Relaxed surfaces of Nb8O9N7 (P1)

Miller indices refer to the conventional cell with roughly a = 10.0 Å, b = 5.0 Å, c = 5.2 Å, alpha = 90.0°, beta = 100.2°, gamma = 90.0°. A slab's termination, or an adsorbate's site, needn't be the most stable one. Unless it was free, the lattice is the bulk crystal's, which may come from another functional.

A (100) slab (7 N, 8 Nb and 9 O atoms), relaxed in RPBE with the first 14 atoms held:
24
Lattice="5.0875 0 0 -0.023 5.2664 0 0 0 24.0976" pbc="T T F"
O 1.335 2.053 6.21
O 1.194 4.696 6.192
Nb 0.399 0.867 7.36
Nb 2.141 3.564 7.369
O 3.83 2.061 7.91
N 3.794 4.696 7.948
N 1.247 2.177 8.737
N 1.281 4.844 8.75
Nb 2.794 0.802 9.372
Nb 4.876 3.487 9.37
O 3.45 2.581 10.438
O 4.233 5.225 10.492
O 1.71 0.842 11.102
O 0.922 3.503 11.093
Nb 2.286 2.612 12.262
Nb 0.303 5.244 12.274
N 3.874 1.207 12.87
N 3.816 3.834 12.868
N 1.282 1.344 13.634
N 1.319 3.974 13.64
Nb 4.739 2.499 14.234
Nb 2.942 5.131 14.236
O 3.746 1.399 15.395
O 3.945 4.034 15.389

A (100) slab (7 N, 8 Nb and 9 O atoms), relaxed in RPBE with the first 14 atoms held:
24
Lattice="5.0875 0 0 -0.023 5.2664 0 0 0 24.0976" pbc="T T F"
O 3.742 1.422 6.212
O 3.947 4.057 6.219
Nb 4.751 2.511 7.37
Nb 2.929 5.145 7.367
N 1.274 1.357 7.971
N 1.326 3.987 7.964
N 3.861 1.222 8.733
N 3.826 3.849 8.735
Nb 2.326 2.622 9.348
Nb 0.259 5.249 9.332
O 1.71 0.842 10.495
O 0.922 3.503 10.505
O 4.233 5.225 11.106
O 3.45 2.581 11.16
Nb 2.847 0.845 12.241
Nb 4.846 3.517 12.249
N 1.249 2.207 12.869
N 1.301 4.868 12.853
O 3.836 2.118 13.694
N 3.815 4.751 13.667
Nb 0.426 0.889 14.246
Nb 2.144 3.591 14.237
O 1.345 2.106 15.397
O 1.225 4.746 15.421

A (100) slab with CO added as an adsorbate (1 C, 7 N, 8 Nb and 10 O atoms), relaxed in RPBE with the first 14 atoms held:
26
Lattice="5.0875 0 0 -0.023 5.2664 0 0 0 24.0976" pbc="T T F"
O 1.335 2.053 6.21
O 1.194 4.696 6.192
Nb 0.399 0.867 7.36
Nb 2.141 3.564 7.369
O 3.83 2.061 7.91
N 3.794 4.696 7.948
N 1.247 2.177 8.737
N 1.281 4.844 8.75
Nb 2.794 0.802 9.372
Nb 4.876 3.487 9.37
O 3.45 2.581 10.438
O 4.233 5.225 10.492
O 1.71 0.842 11.102
O 0.922 3.503 11.093
Nb 2.287 2.613 12.258
Nb 0.293 5.248 12.264
N 3.883 1.215 12.883
N 3.824 3.827 12.89
N 1.273 1.348 13.612
N 1.316 3.982 13.628
Nb 2.92 5.154 14.211
Nb 4.745 2.523 14.274
O 3.633 1.447 15.388
O 3.893 4.085 15.419
C 0.897 2.536 16.516
O 1.182 2.542 17.615

A (100) slab with CO added as an adsorbate (1 C, 7 N, 8 Nb and 10 O atoms), relaxed in RPBE with the first 14 atoms held:
26
Lattice="5.0875 0 0 -0.023 5.2664 0 0 0 24.0976" pbc="T T F"
O 3.742 1.422 6.212
O 3.947 4.057 6.219
Nb 4.751 2.511 7.37
Nb 2.929 5.145 7.367
N 1.274 1.357 7.971
N 1.326 3.987 7.964
N 3.861 1.222 8.733
N 3.826 3.849 8.735
Nb 2.326 2.622 9.348
Nb 0.259 5.249 9.332
O 1.71 0.842 10.495
O 0.922 3.503 10.505
O 4.233 5.225 11.106
O 3.45 2.581 11.16
Nb 2.848 0.842 12.234
Nb 4.851 3.514 12.244
N 1.235 2.205 12.9
N 1.298 4.866 12.872
O 3.848 2.123 13.658
N 3.83 4.752 13.66
Nb 2.193 3.572 14.208
Nb 0.45 0.867 14.307
O 1.51 2.085 15.399
O 1.292 4.713 15.443
C 4.271 0.914 16.521
O 3.966 0.871 17.615
